Relaxed structures from a DFT study of Mo(CO)2 adsorbed on Si-terminated tetragonal MoSi2(112)

They can include metastable forms and reference structures, such as a clean host or a free molecule. Learned potentials proposed many of the starting structures, and made any amorphous part.

A slab (C2Mo25O2Si60), relaxed in rev-vdW-DF2 with the first 48 atoms held:
89
Lattice="12.8556 0 0 -3.222 9.6417 0 0 0 25" pbc="T T F"
Si 3.178 3.18 6
Si 9.606 3.18 6
Si -0.039 6.394 6
Si 6.389 6.394 6
Si 3.172 9.608 6
Si 9.6 9.608 6
Si 5.609 2.397 6.673
Si 12.036 2.397 6.673
Si 2.392 5.611 6.673
Si 8.82 5.611 6.673
Si -0.825 8.825 6.673
Si 5.603 8.825 6.673
Mo 1.581 1.583 7.321
Mo 8.009 1.583 7.321
Mo 4.793 4.797 7.321
Mo 11.22 4.797 7.321
Mo 1.576 8.011 7.321
Mo 8.004 8.011 7.321
Si 3.982 0.769 7.968
Si 10.41 0.769 7.968
Si 0.765 3.983 7.968
Si 7.193 3.983 7.968
Si 3.977 7.197 7.968
Si 10.404 7.197 7.968
Si 3.196 3.199 8.641
Si 9.624 3.199 8.641
Si -0.02 6.413 8.641
Si 6.407 6.413 8.641
Si 3.191 9.627 8.641
Si 9.619 9.627 8.641
Mo 5.597 2.385 9.289
Mo 12.024 2.385 9.289
Mo 2.38 5.599 9.289
Mo 8.808 5.599 9.289
Mo -0.836 8.813 9.289
Mo 5.591 8.813 9.289
Si 1.57 1.571 9.937
Si 7.997 1.571 9.937
Si 4.781 4.785 9.937
Si 11.209 4.785 9.937
Si 1.564 7.999 9.937
Si 7.992 7.999 9.937
Si 4 0.787 10.609
Si 10.428 0.787 10.609
Si 0.784 4.001 10.609
Si 7.212 4.001 10.609
Si 3.995 7.215 10.609
Si 10.423 7.215 10.609
Mo -0.036 6.4 11.224
Mo 3.185 3.208 11.269
Mo 9.613 3.187 11.259
Mo 6.41 6.403 11.261
Mo 3.183 9.622 11.287
Mo 9.617 9.62 11.272
Si 5.592 2.402 11.846
Si 12.054 2.39 11.845
Si 8.826 5.608 11.845
Si 5.609 8.805 11.845
Si 2.391 5.614 11.882
Si -0.828 8.828 11.879
Si 1.566 8.007 12.569
Si 8.011 1.597 12.688
Si 11.196 4.787 12.717
Si 1.595 1.575 12.781
Si 4.779 4.814 12.751
Si 7.994 8.019 12.756
Mo 4.025 0.796 13.166
Mo 10.448 0.813 13.17
Mo 0.796 4.021 13.165
Mo 7.232 4.019 13.169
Mo 3.999 7.243 13.165
Mo 10.439 7.216 13.162
Si -0.072 6.367 13.804
Si 3.194 3.212 13.869
Si 9.579 3.204 13.862
Si 6.358 6.429 13.869
Si 9.625 9.628 13.868
Si 3.131 9.603 13.983
Si 5.671 2.441 14.302
Si 11.978 2.584 14.311
Si 8.793 5.753 14.321
Si 5.531 9.028 14.293
Si 2.331 5.725 14.442
Si -0.732 8.781 14.432
Mo 1.499 7.95 15.187
C 2.544 8.897 16.633
C 0.519 7.034 16.698
O 3.147 9.421 17.475
O -0.045 6.511 17.561

A slab (C2Mo25O2Si60), relaxed in rev-vdW-DF2 with the first 48 atoms held:
89
Lattice="12.8556 0 0 -3.222 9.6417 0 0 0 25" pbc="T T F"
Si 3.178 3.18 6
Si 9.606 3.18 6
Si -0.039 6.394 6
Si 6.389 6.394 6
Si 3.172 9.608 6
Si 9.6 9.608 6
Si 5.609 2.397 6.673
Si 12.036 2.397 6.673
Si 2.392 5.611 6.673
Si 8.82 5.611 6.673
Si -0.825 8.825 6.673
Si 5.603 8.825 6.673
Mo 1.581 1.583 7.321
Mo 8.009 1.583 7.321
Mo 4.793 4.797 7.321
Mo 11.22 4.797 7.321
Mo 1.576 8.011 7.321
Mo 8.004 8.011 7.321
Si 3.982 0.769 7.968
Si 10.41 0.769 7.968
Si 0.765 3.983 7.968
Si 7.193 3.983 7.968
Si 3.977 7.197 7.968
Si 10.404 7.197 7.968
Si 3.196 3.199 8.641
Si 9.624 3.199 8.641
Si -0.02 6.413 8.641
Si 6.407 6.413 8.641
Si 3.191 9.627 8.641
Si 9.619 9.627 8.641
Mo 5.597 2.385 9.289
Mo 12.024 2.385 9.289
Mo 2.38 5.599 9.289
Mo 8.808 5.599 9.289
Mo -0.836 8.813 9.289
Mo 5.591 8.813 9.289
Si 1.57 1.571 9.937
Si 7.997 1.571 9.937
Si 4.781 4.785 9.937
Si 11.209 4.785 9.937
Si 1.564 7.999 9.937
Si 7.992 7.999 9.937
Si 4 0.787 10.609
Si 10.428 0.787 10.609
Si 0.784 4.001 10.609
Si 7.212 4.001 10.609
Si 3.995 7.215 10.609
Si 10.423 7.215 10.609
Mo -0.035 6.399 11.224
Mo 3.186 3.208 11.269
Mo 9.613 3.188 11.259
Mo 6.41 6.403 11.26
Mo 3.183 9.621 11.287
Mo 9.617 9.62 11.272
Si 5.591 2.403 11.846
Si 12.053 2.391 11.845
Si 8.824 5.61 11.845
Si 5.609 8.806 11.845
Si 2.392 5.614 11.879
Si -0.828 8.827 11.882
Si 1.567 8.006 12.568
Si 8.013 1.594 12.691
Si 11.198 4.785 12.717
Si 1.597 1.575 12.778
Si 4.78 4.812 12.754
Si 7.996 8.016 12.759
Mo 4.026 0.794 13.167
Mo 10.447 0.813 13.17
Mo 0.795 4.021 13.166
Mo 7.233 4.019 13.169
Mo 4.001 7.242 13.165
Mo 10.439 7.217 13.162
Si -0.071 6.367 13.803
Si 3.198 3.208 13.869
Si 9.586 3.2 13.861
Si 6.368 6.425 13.867
Si 9.629 9.627 13.867
Si 3.14 9.597 13.982
Si 5.695 2.417 14.301
Si -0.857 2.56 14.313
Si 8.823 5.72 14.323
Si 5.554 8.999 14.297
Si 2.34 5.721 14.434
Si -0.728 8.773 14.439
Mo 1.5 7.948 15.186
C 2.489 8.95 16.636
C 0.596 6.952 16.692
O 3.048 9.516 17.481
O 0.073 6.381 17.551

A slab (C2Mo25O2Si60), relaxed in rev-vdW-DF2 with the first 48 atoms held:
89
Lattice="12.8556 0 0 -3.222 9.6417 0 0 0 25" pbc="T T F"
Si 3.178 3.18 6
Si 9.606 3.18 6
Si -0.039 6.394 6
Si 6.389 6.394 6
Si 3.172 9.608 6
Si 9.6 9.608 6
Si 5.609 2.397 6.673
Si 12.036 2.397 6.673
Si 2.392 5.611 6.673
Si 8.82 5.611 6.673
Si -0.825 8.825 6.673
Si 5.603 8.825 6.673
Mo 1.581 1.583 7.321
Mo 8.009 1.583 7.321
Mo 4.793 4.797 7.321
Mo 11.22 4.797 7.321
Mo 1.576 8.011 7.321
Mo 8.004 8.011 7.321
Si 3.982 0.769 7.968
Si 10.41 0.769 7.968
Si 0.765 3.983 7.968
Si 7.193 3.983 7.968
Si 3.977 7.197 7.968
Si 10.404 7.197 7.968
Si 3.196 3.199 8.641
Si 9.624 3.199 8.641
Si -0.02 6.413 8.641
Si 6.407 6.413 8.641
Si 3.191 9.627 8.641
Si 9.619 9.627 8.641
Mo 5.597 2.385 9.289
Mo 12.024 2.385 9.289
Mo 2.38 5.599 9.289
Mo 8.808 5.599 9.289
Mo -0.836 8.813 9.289
Mo 5.591 8.813 9.289
Si 1.57 1.571 9.937
Si 7.997 1.571 9.937
Si 4.781 4.785 9.937
Si 11.209 4.785 9.937
Si 1.564 7.999 9.937
Si 7.992 7.999 9.937
Si 4 0.787 10.609
Si 10.428 0.787 10.609
Si 0.784 4.001 10.609
Si 7.212 4.001 10.609
Si 3.995 7.215 10.609
Si 10.423 7.215 10.609
Mo 6.392 6.399 11.224
Mo 3.185 3.187 11.258
Mo 9.613 3.208 11.269
Mo -0.018 6.403 11.261
Mo 3.189 9.62 11.272
Mo 9.611 9.621 11.287
Si 5.626 2.391 11.845
Si 12.019 2.402 11.846
Si 2.397 5.609 11.845
Si -0.819 8.806 11.845
Si 8.819 5.614 11.879
Si 5.599 8.828 11.882
Si 7.995 8.006 12.569
Si 1.584 1.595 12.69
Si 4.769 4.786 12.717
Si 8.023 1.575 12.779
Si 11.207 4.813 12.752
Si 1.567 8.017 12.758
Mo 4.019 0.813 13.17
Mo 10.454 0.794 13.167
Mo 0.805 4.018 13.169
Mo 7.224 4.021 13.166
Mo 4.011 7.217 13.162
Mo 10.428 7.242 13.165
Si 6.356 6.367 13.803
Si 3.155 3.202 13.862
Si 9.624 3.209 13.869
Si -0.065 6.427 13.867
Si 3.2 9.628 13.867
Si 9.563 9.599 13.983
Si -0.746 2.429 14.301
Si 5.562 2.57 14.312
Si 2.382 5.734 14.323
Si -0.885 9.013 14.295
Si 8.766 5.723 14.434
Si 5.697 8.774 14.439
Mo 7.925 7.95 15.187
C 8.913 8.951 16.638
C 7.024 6.949 16.692
O 9.473 9.515 17.483
O 6.502 6.375 17.55

A slab (C2Mo25O2Si60), relaxed in rev-vdW-DF2 with the first 48 atoms held:
89
Lattice="12.8556 0 0 -3.222 9.6417 0 0 0 25" pbc="T T F"
Si 3.178 3.18 6
Si 9.606 3.18 6
Si -0.039 6.394 6
Si 6.389 6.394 6
Si 3.172 9.608 6
Si 9.6 9.608 6
Si 5.609 2.397 6.673
Si 12.036 2.397 6.673
Si 2.392 5.611 6.673
Si 8.82 5.611 6.673
Si -0.825 8.825 6.673
Si 5.603 8.825 6.673
Mo 1.581 1.583 7.321
Mo 8.009 1.583 7.321
Mo 4.793 4.797 7.321
Mo 11.22 4.797 7.321
Mo 1.576 8.011 7.321
Mo 8.004 8.011 7.321
Si 3.982 0.769 7.968
Si 10.41 0.769 7.968
Si 0.765 3.983 7.968
Si 7.193 3.983 7.968
Si 3.977 7.197 7.968
Si 10.404 7.197 7.968
Si 3.196 3.199 8.641
Si 9.624 3.199 8.641
Si -0.02 6.413 8.641
Si 6.407 6.413 8.641
Si 3.191 9.627 8.641
Si 9.619 9.627 8.641
Mo 5.597 2.385 9.289
Mo 12.024 2.385 9.289
Mo 2.38 5.599 9.289
Mo 8.808 5.599 9.289
Mo -0.836 8.813 9.289
Mo 5.591 8.813 9.289
Si 1.57 1.571 9.937
Si 7.997 1.571 9.937
Si 4.781 4.785 9.937
Si 11.209 4.785 9.937
Si 1.564 7.999 9.937
Si 7.992 7.999 9.937
Si 4 0.787 10.609
Si 10.428 0.787 10.609
Si 0.784 4.001 10.609
Si 7.212 4.001 10.609
Si 3.995 7.215 10.609
Si 10.423 7.215 10.609
Mo -0.032 6.406 11.246
Mo 3.188 3.207 11.298
Mo 9.616 3.187 11.268
Mo 6.395 6.404 11.259
Mo 3.177 9.614 11.257
Mo 9.619 9.615 11.284
Si 12.052 2.386 11.848
Si 8.812 5.608 11.846
Si 5.626 2.375 11.894
Si 2.378 5.613 11.889
Si -0.841 8.825 11.863
Si 5.595 8.836 11.857
Si 1.567 8.029 12.506
Si 4.789 4.832 12.634
Si 11.204 4.781 12.699
Si 8 7.996 12.725
Si 1.601 1.577 12.769
Si 8.016 1.605 12.754
Mo 4.046 0.788 13.185
Mo 10.462 0.802 13.169
Mo 0.796 4.03 13.188
Mo 7.216 4.026 13.182
Mo 3.973 7.234 13.2
Mo 10.427 7.209 13.166
Si 0.003 0.001 13.881
Si 3.134 3.201 13.902
Si 9.592 3.172 13.88
Si -0.067 6.407 13.859
Si 6.379 6.361 13.857
Si 3.414 9.578 13.861
Si 12.002 2.546 14.325
Si 8.932 5.591 14.325
Si 5.85 8.72 14.359
Si -0.813 8.762 14.397
Si 5.412 2.764 14.47
Si 2.285 5.759 14.46
C 5.223 0.604 15.09
Mo 1.547 8.219 15.059
O 5.471 1.693 15.866
C 0.79 7.89 16.904
O 0.35 7.682 17.956

A slab (C2Mo25O2Si60), relaxed in rev-vdW-DF2 with the first 48 atoms held:
89
Lattice="12.8556 0 0 -3.222 9.6417 0 0 0 25" pbc="T T F"
Si 3.178 3.18 6
Si 9.606 3.18 6
Si -0.039 6.394 6
Si 6.389 6.394 6
Si 3.172 9.608 6
Si 9.6 9.608 6
Si 5.609 2.397 6.673
Si 12.036 2.397 6.673
Si 2.392 5.611 6.673
Si 8.82 5.611 6.673
Si -0.825 8.825 6.673
Si 5.603 8.825 6.673
Mo 1.581 1.583 7.321
Mo 8.009 1.583 7.321
Mo 4.793 4.797 7.321
Mo 11.22 4.797 7.321
Mo 1.576 8.011 7.321
Mo 8.004 8.011 7.321
Si 3.982 0.769 7.968
Si 10.41 0.769 7.968
Si 0.765 3.983 7.968
Si 7.193 3.983 7.968
Si 3.977 7.197 7.968
Si 10.404 7.197 7.968
Si 3.196 3.199 8.641
Si 9.624 3.199 8.641
Si -0.02 6.413 8.641
Si 6.407 6.413 8.641
Si 3.191 9.627 8.641
Si 9.619 9.627 8.641
Mo 5.597 2.385 9.289
Mo 12.024 2.385 9.289
Mo 2.38 5.599 9.289
Mo 8.808 5.599 9.289
Mo -0.836 8.813 9.289
Mo 5.591 8.813 9.289
Si 1.57 1.571 9.937
Si 7.997 1.571 9.937
Si 4.781 4.785 9.937
Si 11.209 4.785 9.937
Si 1.564 7.999 9.937
Si 7.992 7.999 9.937
Si 4 0.787 10.609
Si 10.428 0.787 10.609
Si 0.784 4.001 10.609
Si 7.212 4.001 10.609
Si 3.995 7.215 10.609
Si 10.423 7.215 10.609
Mo 3.176 9.613 11.224
Mo 3.195 3.193 11.272
Mo 9.617 3.193 11.287
Mo -0.031 6.401 11.259
Mo 6.397 6.422 11.268
Mo 9.621 9.616 11.26
Si 12.041 2.379 11.846
Si 2.408 5.604 11.845
Si 8.801 5.618 11.846
Si -0.821 8.824 11.845
Si 5.606 2.399 11.881
Si 5.603 8.827 11.88
Si 8.001 1.578 12.568
Si 11.225 4.806 12.691
Si 1.554 7.998 12.716
Si 1.574 1.588 12.758
Si 4.808 4.789 12.779
Si 7.991 8.026 12.756
Mo 4.017 0.789 13.162
Mo 10.434 0.814 13.165
Mo 0.802 4.026 13.171
Mo 7.238 4.008 13.167
Mo -2.411 7.233 13.169
Mo 4.007 7.234 13.165
Si 3.141 9.58 13.802
Si 3.205 3.199 13.868
Si -0.057 6.412 13.862
Si 6.411 6.42 13.869
Si 9.582 9.637 13.866
Si 9.577 3.166 13.982
Si 11.999 2.557 14.299
Si 8.918 5.62 14.3
Si 2.356 5.773 14.313
Si -0.813 8.926 14.323
Si 5.706 2.347 14.436
Si 5.55 8.933 14.437
Mo 7.933 1.52 15.185
C 8.931 2.51 16.637
C 6.996 0.548 16.688
O 9.497 3.068 17.482
O 3.231 9.633 17.544
